Relaxed point defects in ZnSeO3 (Pnma)

Each is one defect in a periodic cell, named by the atoms that it adds and removes. Nearby atoms may have rearranged, and its site needn't be the most stable one. Unless it was free, the lattice is the bulk crystal's, which may come from another functional.

As in place of one Se atom (AsO48Se15Zn16, charge +1), loosely relaxed in r2SCAN+rVV10:
80
Lattice="0 0 10.0412 -5.901 -7.6089 5.0206 5.901 -7.6089 5.0206" pbc="T T T"
O -1.844 -4.399 3.141
O -0.464 -1.924 3.418
O 1.137 -4.411 4.297
Se 0.145 -5.706 4.908
Zn -2.926 -7.577 5.023
Zn 2.919 -7.612 5.037
Zn -2.926 -3.84 5.021
Zn 2.924 -3.805 5.038
Se -0.148 -1.935 5.113
O 4.782 -8.186 5.675
O -1.069 -8.122 5.684
O -1.066 -3.306 5.686
O 3.376 -5.708 5.921
O -2.543 -5.711 5.969
O 0.438 -5.707 6.614
O 1.838 -8.218 6.847
O -4.085 -8.161 6.891
O 1.864 -3.209 6.86
Se 2.83 -9.526 7.408
Se -3.086 -9.456 7.457
Zn -0.02 -7.6 7.527
Zn 5.84 -7.577 7.54
Zn -0.011 -3.82 7.536
Zn 0.084 -11.335 7.618
Se 3.033 -5.71 7.613
Se -2.867 -5.709 7.659
O -1.814 -12.008 8.186
O -1.895 -7.028 8.25
O 3.982 -7.041 8.206
O -1.897 -4.391 8.248
O -0.426 -9.496 8.445
O -0.423 -1.922 8.437
O 2.503 -9.581 9.101
O -3.401 -9.476 9.162
O 1.115 -11.994 9.394
O -5.211 -7.009 9.4
O 1.135 -7.021 9.368
O 1.136 -4.388 9.374
Se 0.141 -13.322 9.955
Zn 2.946 -7.756 9.964
Zn -2.912 -7.626 10.049
Se 0.169 -5.707 9.964
Zn -2.948 -3.801 10.04
Se -0.121 -9.524 10.149
Se -0.131 -1.894 10.144
O -1.116 -10.832 10.706
O -1.053 -8.186 10.732
O 3.997 -5.7 10.658
O -1.071 -3.226 10.725
O 4.725 -8.31 10.785
O -2.592 -5.713 10.884
O 0.419 -13.32 11.651
O 0.486 -5.707 11.652
O -4.03 -8.175 11.811
O 1.824 -10.862 11.905
O 1.91 -8.214 11.852
O 1.905 -3.2 11.86
Se -3.066 -9.489 12.43
Se 3.316 -5.704 12.444
Se 2.819 -9.565 12.476
Zn 0.04 -3.799 12.543
Zn -0.045 -11.443 12.553
Zn -5.831 -7.688 12.611
Zn 0.045 -7.614 12.55
Se -2.825 -5.709 12.619
O -1.85 -7.025 13.18
O 4.089 -7.011 13.198
O -1.869 -12.033 13.255
O -0.462 -9.494 13.456
O -3.394 -9.443 14.124
O 2.497 -9.54 14.177
O 1.137 -7 14.333
O 0.749 -11.979 14.435
O -4.786 -7.035 14.405
Zn -2.952 -11.271 14.986
As 0.019 -13.293 15.235
Se -0.146 -9.489 15.151
O -1.168 -10.731 15.8
O 1.879 -10.853 16.841
O 0.384 -13.306 16.885

As in place of one Se atom (AsO48Se15Zn16, atomic moments summing to 0.8 μB), loosely relaxed in r2SCAN+rVV10:
80
Lattice="0 0 10.0412 -5.901 -7.6089 5.0206 5.901 -7.6089 5.0206" pbc="T T T"
O -1.868 -4.391 3.173
O -0.434 -1.913 3.407
O 1.099 -4.394 4.34
Se 0.13 -5.709 4.93
Zn -2.945 -7.608 5.025
Zn 2.954 -7.605 5.027
Zn -2.945 -3.808 5.025
Zn 2.955 -3.811 5.026
Se -0.125 -1.904 5.107
O -1.084 -8.184 5.695
O 4.811 -8.192 5.705
O -1.084 -3.23 5.695
O -2.521 -5.708 5.923
O 3.394 -5.707 5.936
O 0.435 -5.709 6.63
O -4.032 -8.205 6.842
O 1.872 -8.187 6.86
O 1.871 -3.23 6.86
Se -3.072 -9.522 7.438
Se 2.827 -9.518 7.441
Zn -0.004 -11.414 7.545
Zn -5.881 -7.606 7.539
Zn 0 -7.613 7.528
Zn 0 -3.803 7.527
Se -2.826 -5.707 7.623
Se 3.087 -5.707 7.632
O -1.87 -11.998 8.213
O -1.862 -7.028 8.208
O 4.065 -7.011 8.24
O -1.861 -4.386 8.207
O -0.43 -9.513 8.432
O -0.431 -1.902 8.432
O -3.38 -9.521 9.138
O 2.521 -9.519 9.139
O -4.844 -7.066 9.331
O 1.1 -11.998 9.37
O 1.087 -7.026 9.363
O 1.087 -4.391 9.362
Se 0.119 -5.708 9.949
Se 0.132 -13.318 9.951
Zn -2.976 -7.626 10.028
Zn 2.946 -7.621 10.036
Se -0.131 -9.508 10.134
Se -0.131 -1.906 10.134
O -1.089 -10.831 10.725
O -1.104 -8.191 10.712
O 4.801 -8.206 10.724
O -1.104 -3.223 10.712
O -2.563 -5.707 10.92
O 3.419 -5.708 10.919
O 0.439 -13.318 11.648
O 0.42 -5.709 11.649
O 1.868 -10.821 11.863
O -4.048 -8.199 11.867
O 1.86 -8.187 11.87
O 1.86 -3.231 11.869
Se -3.073 -9.509 12.462
Se 2.829 -9.505 12.459
Zn -0.003 -7.61 12.55
Zn -0.002 -3.807 12.55
Zn 0.02 -11.422 12.56
Zn 5.897 -7.613 12.565
Se -2.84 -5.707 12.629
Se 3.082 -5.708 12.621
O -1.868 -7.023 13.214
O 4.03 -7.027 13.234
O -1.837 -12.01 13.259
O -0.434 -9.503 13.449
O -3.38 -9.507 14.16
O 2.521 -9.505 14.159
O 1.056 -11.961 14.353
O -4.802 -7.03 14.39
O 1.099 -7.024 14.381
As 0.204 -13.318 15.024
Zn 2.926 -11.4 15.046
Zn -2.954 -11.405 15.057
Se -0.125 -9.51 15.149
O -1.099 -10.818 15.745
O 0.375 -13.318 16.741
O 1.851 -10.828 16.887

As in place of one Se atom (AsO120Se39Zn40, charge -1), relaxed in r2SCAN+rVV10:
200
Lattice="5.901 7.6089 -10.0412 5.901 -7.6089 -10.0412 -11.802 7.6089 -5.0206" pbc="T T T"
Se 2.833 5.687 -22.682
Zn 0.062 7.652 -22.489
O -0.434 5.704 -21.689
O 2.527 5.676 -20.986
O 6.991 3.222 -20.757
Se 6.028 1.902 -20.17
Zn -2.94 3.813 -20.077
Zn 2.946 3.806 -20.078
Zn -2.938 7.628 -20.094
Zn -2.938 11.384 -20.09
Se -0.123 5.723 -19.991
O -1.078 4.385 -19.403
O 4.811 4.388 -19.403
O -1.116 7.009 -19.397
O 3.385 1.902 -19.182
O 9.268 1.901 -19.202
O -2.572 9.508 -19.168
O 0.434 1.903 -18.465
O 6.325 1.901 -18.468
O 7.744 -0.596 -18.256
O 1.866 4.383 -18.242
O 1.867 7.017 -18.222
Se -3.075 5.714 -17.654
Zn 5.899 -0.001 -17.57
Zn -0.001 3.82 -17.579
Zn 5.896 3.803 -17.569
Se 2.829 5.702 -17.645
Zn 0.007 7.692 -17.595
Se -2.816 1.906 -17.479
Se 3.078 1.902 -17.482
Se 8.965 1.901 -17.499
Se -2.856 9.51 -17.467
O 4.044 0.585 -16.888
O 9.91 0.564 -16.929
O -1.853 3.226 -16.89
O 4.043 3.219 -16.889
O -1.887 8.191 -16.883
O -1.886 10.83 -16.884
O -0.426 5.731 -16.682
O 5.471 5.706 -16.666
O 8.415 -1.899 -15.958
O -3.386 5.708 -15.956
O 2.531 5.7 -15.942
O -4.812 0.586 -15.736
O 1.099 0.583 -15.741
O 6.986 0.582 -15.736
O -4.81 3.221 -15.735
O 1.098 3.222 -15.742
O 6.985 3.219 -15.735
O -4.825 8.192 -15.73
O 1.11 8.191 -15.708
O -4.826 10.828 -15.73
Se 0.134 1.903 -15.155
Zn -2.954 -0.002 -15.054
Zn 2.955 -0.004 -15.052
Se -5.773 1.904 -15.132
Se 6.022 1.9 -15.14
Zn 2.954 3.807 -15.056
Zn -2.956 7.61 -15.062
Zn 2.969 7.608 -15.057
Se -5.789 9.51 -15.135
Se 0.143 9.512 -15.135
Zn -2.957 11.411 -15.061
Se 5.783 -1.898 -14.967
Zn -2.952 3.808 -15.049
Se -0.122 5.721 -14.986
Se 5.781 5.703 -14.967
O 4.823 -3.218 -14.372
O -1.085 -0.591 -14.394
O 4.815 -0.583 -14.373
O -1.083 4.398 -14.393
O 4.814 4.387 -14.374
O -1.088 7.034 -14.383
O 4.822 7.024 -14.371
O -2.514 1.903 -14.168
O 3.382 1.902 -14.158
O -2.516 9.511 -14.164
O 0.442 1.903 -13.456
O -5.453 1.904 -13.441
O 6.318 1.9 -13.44
O -5.477 9.51 -13.438
O 0.431 9.511 -13.431
O 1.866 -3.223 -13.219
O 7.767 -3.22 -13.225
O -4.024 -0.604 -13.242
O 1.862 -0.585 -13.222
O 7.752 -0.587 -13.224
O -4.024 4.41 -13.239
O 1.863 4.388 -13.223
O 7.748 4.388 -13.224
O -4.036 7.044 -13.233
O 1.867 7.026 -13.218
O -4.038 11.978 -13.234
Se 2.824 -1.904 -12.627
Zn -0.002 -0.001 -12.562
Zn 0 3.808 -12.562
Se -3.067 5.727 -12.638
Se 2.826 5.706 -12.627
Zn -0.001 -3.803 -12.549
Zn 5.912 -3.803 -12.535
Zn 5.899 -0.006 -12.535
Se -2.812 1.904 -12.462
Se 3.076 1.901 -12.458
Zn 5.898 3.807 -12.536
Zn -5.899 7.6 -12.538
Zn 0 7.608 -12.548
Se -2.823 9.512 -12.465
Zn -5.898 11.422 -12.539
Zn -5.841 3.765 -12.445
O 4.048 -4.386 -11.868
O -1.844 0.585 -11.884
O 4.036 0.582 -11.864
O -1.841 3.222 -11.884
O 4.037 3.221 -11.865
O -7.762 8.191 -11.865
O -1.858 8.195 -11.871
O 4.046 8.193 -11.867
O -7.76 10.83 -11.868
O -1.857 10.829 -11.872
O -0.429 -1.902 -11.656
O -0.428 5.708 -11.655
O 5.467 -1.907 -11.639
O -6.338 5.711 -11.645
O 5.467 5.71 -11.639
O 2.517 -1.904 -10.927
O -3.374 5.738 -10.942
O 2.518 5.704 -10.928
O -4.779 0.541 -10.722
O 1.089 0.582 -10.715
O 1.089 3.221 -10.715
O -4.778 3.264 -10.721
O -4.811 8.195 -10.715
O 1.091 8.191 -10.717
O -4.81 10.827 -10.715
As -5.807 1.903 -10.123
Se 0.124 1.901 -10.127
Se -5.776 9.512 -10.121
Zn 2.957 -3.808 -10.032
Se -0.137 -1.892 -9.953
Zn -2.997 0.009 -10.043
Zn 2.948 -0.006 -10.026
Zn -2.995 3.795 -10.042
Zn 2.95 3.803 -10.028
Se -0.137 5.698 -9.953
Zn -8.845 7.6 -10.032
Zn -2.957 7.608 -10.037
Zn 2.955 7.607 -10.033
Se 5.77 -1.916 -9.934
Se -6.027 5.694 -9.947
Se 5.77 5.72 -9.934
O -1.112 -0.58 -9.368
O -7.017 4.405 -9.354
O -1.111 4.385 -9.368
O 4.805 4.394 -9.35
O -6.981 7.031 -9.359
O -1.09 7.025 -9.36
O 4.812 -3.231 -9.348
O 4.806 -0.59 -9.349
O 4.812 7.035 -9.348
O -2.493 1.902 -9.118
O 3.379 1.9 -9.136
O -8.417 9.513 -9.138
O -5.463 1.903 -8.359
O 0.433 1.901 -8.427
O 1.84 -3.212 -8.213
O 1.857 -0.58 -8.199
O -4.034 4.399 -8.18
O 1.857 4.38 -8.201
O -4.036 7.033 -8.201
Se 2.818 -1.908 -7.613
Zn -5.892 3.724 -7.554
Se -8.979 5.697 -7.613
Se -3.072 5.714 -7.603
Se 2.819 5.707 -7.615
Zn -0.007 0.001 -7.528
Zn -0.007 3.804 -7.527
Zn -5.901 7.597 -7.533
Se -2.822 1.904 -7.433
Se 3.078 1.902 -7.435
O 4.007 -4.37 -6.887
O -1.851 0.583 -6.836
O -1.85 3.224 -6.837
O -7.757 8.192 -6.849
O -6.329 5.685 -6.641
O -0.429 5.708 -6.625
O 2.513 -1.91 -5.914
O -9.288 5.704 -5.915
O -3.37 5.715 -5.9
O 1.097 0.583 -5.691
O -4.791 3.224 -5.667
O 1.098 3.222 -5.69
Se 0.136 1.903 -5.097
Zn -2.931 3.807 -5.018
Se -6.024 5.694 -4.945
O -6.991 4.38 -4.344
O -2.505 1.903 -4.115
O 0.44 1.902 -3.398
O 1.864 -0.586 -3.184
Zn 0.008 -0.003 -2.495
Se -2.817 1.904 -2.418
